Relaxed surfaces of Hg2O3Li4 (P4/mmm)

Miller indices refer to the conventional cell with roughly a = 3.4 Å, c = 10.6 Å. A slab's termination, or an adsorbate's site, needn't be the most stable one. Unless it was free, the lattice is the bulk crystal's, which may come from another functional.

A (101) slab (8 Hg, 16 Li and 12 O atoms), relaxed in r2SCAN:
36
Lattice="3.385 0 0 0 11.1595 0 0 0 26.3509" pbc="T T F"
Li 1.693 6.231 7.264
O 0 7.043 7.415
Hg 0 8.977 7.91
Li 0 3.761 8.067
O 1.693 4.698 8.458
Hg 0 0.295 8.63
Li 0 5.811 8.844
O 0 2.227 9.205
Li 1.693 3.037 9.559
Li 1.693 5.166 10.412
O 0 6.009 10.711
Li 0 2.491 11.137
Hg 0 7.934 11.241
O 1.693 3.546 11.56
Hg 0 10.399 11.929
Li 0 4.597 11.98
O 0 1.157 12.486
Li 1.693 1.967 12.763
Li 1.693 4.059 13.588
O 0 4.869 13.865
Li 0 1.429 14.371
Hg 0 6.786 14.422
O 1.693 2.48 14.791
Hg 0 9.251 15.11
Li 0 3.535 15.214
O 0 0.017 15.64
Li 1.693 0.86 15.939
Li 1.693 2.988 16.792
O 0 3.799 17.146
Li 0 0.215 17.507
Hg 0 5.73 17.721
O 1.693 1.328 17.893
Li 0 2.264 18.284
Hg 0 8.208 18.44
O 0 10.142 18.935
Li 1.693 10.954 19.086

A (201) slab (14 Hg, 28 Li and 21 O atoms), relaxed in r2SCAN with the first 23 atoms held:
63
Lattice="3.385 0 0 0 21.5353 0 0 0 25.8403" pbc="T T F"
Li 0 5.578 10.771
Li 1.693 16.346 10.771
O 0 17.22 10.91
Hg 0 19.199 11.225
Hg 0 0.208 11.63
O 0 2.187 11.945
Li 1.693 3.061 12.084
Li 0 13.829 12.084
O 1.693 14.954 12.263
Li 1.693 5.312 12.443
Li 0 16.08 12.443
O 0 6.186 12.582
Hg 0 8.165 12.897
Hg 0 10.709 13.302
O 0 12.688 13.617
Li 0 2.795 13.756
Li 1.693 13.563 13.756
O 1.693 3.921 13.935
Li 0 5.046 14.114
Li 1.693 15.813 14.114
O 0 16.688 14.253
Hg 0 18.667 14.568
Hg 0 21.211 14.973
Li 0 3.873 7.128
O 1.693 4.907 7.4
Li 0 5.964 7.447
Li 1.693 16.818 7.5
O 0 17.643 7.508
Hg 0 19.623 7.79
Hg 0 0.632 8.241
O 0 2.619 8.572
Li 1.693 3.517 8.757
Li 0 14.527 8.784
O 1.693 15.511 8.971
Li 1.693 5.805 9.117
Li 0 16.689 9.124
O 0 6.734 9.203
Hg 0 8.704 9.549
Hg 0 11.25 9.94
O 0 13.24 10.21
Li 0 3.302 10.4
Li 1.693 14.099 10.403
O 1.693 4.441 10.608
O 0 1.651 15.254
Li 1.693 2.527 15.395
Li 0 13.326 15.422
O 1.693 14.431 15.651
Li 1.693 4.771 15.794
Li 0 15.574 15.787
O 0 5.632 15.993
Hg 0 7.619 16.29
Hg 0 10.168 16.667
O 0 12.151 16.916
Li 1.693 12.893 16.96
Li 0 2.173 17.051
O 1.693 3.349 17.208
Li 0 4.332 17.406
Li 1.693 15.563 17.381
O 0 16.265 17.553
Hg 0 18.228 17.99
Hg 0 20.771 18.441
O 0 1.223 18.671
Li 1.693 2.046 18.679

A (100) slab (16 Hg, 32 Li and 24 O atoms), relaxed in r2SCAN with the first 30 atoms held:
72
Lattice="3.385 0 0 0 21.2676 0 0 0 27.68" pbc="T T F"
Hg 0 1.288 12.148
O 0 3.292 12.148
Li 1.693 4.177 12.148
Li 1.693 6.456 12.148
O 0 7.342 12.148
Hg 0 9.346 12.148
Hg 0 11.922 12.148
O 0 13.926 12.148
Li 1.693 14.811 12.148
Li 1.693 17.09 12.148
O 0 17.976 12.148
Hg 0 19.98 12.148
Li 0 4.177 13.84
O 1.693 5.317 13.84
Li 0 6.456 13.84
Li 0 14.811 13.84
O 1.693 15.951 13.84
Li 0 17.09 13.84
Hg 0 1.288 15.533
O 0 3.292 15.533
Li 1.693 4.177 15.533
Li 1.693 6.456 15.533
O 0 7.342 15.533
Hg 0 9.346 15.533
Hg 0 11.922 15.533
O 0 13.926 15.533
Li 1.693 14.811 15.533
Li 1.693 17.09 15.533
O 0 17.976 15.533
Hg 0 19.98 15.533
Li 0 4.263 7.1
Li 0 6.371 7.1
O 1.693 5.317 7.213
Hg 0 1.264 8.74
O 0 3.266 8.73
O 0 7.368 8.73
Hg 0 9.37 8.74
Hg 0 11.939 8.739
Hg 0 19.962 8.739
Li 1.693 4.171 8.777
Li 1.693 6.463 8.777
O 0 13.937 8.792
O 0 17.964 8.792
Li 1.693 14.646 8.881
Li 1.693 17.255 8.881
Li 0 4.173 10.446
Li 0 6.461 10.446
O 1.693 15.951 10.428
O 1.693 5.317 10.475
Li 0 14.82 10.47
Li 0 17.082 10.47
Li 0 4.186 17.21
Li 0 6.448 17.21
Li 0 14.807 17.234
O 1.693 15.951 17.205
Li 0 17.094 17.234
O 1.693 5.317 17.252
Li 1.693 4.012 18.799
Li 1.693 6.621 18.799
Hg 0 1.305 18.941
O 0 3.303 18.889
O 0 7.331 18.889
Hg 0 9.328 18.941
Hg 0 11.898 18.94
O 0 13.9 18.95
Li 1.693 14.805 18.903
Li 1.693 17.096 18.903
O 0 18.002 18.95
Hg 0 20.004 18.94
O 1.693 15.951 20.467
Li 0 14.897 20.58
Li 0 17.005 20.58
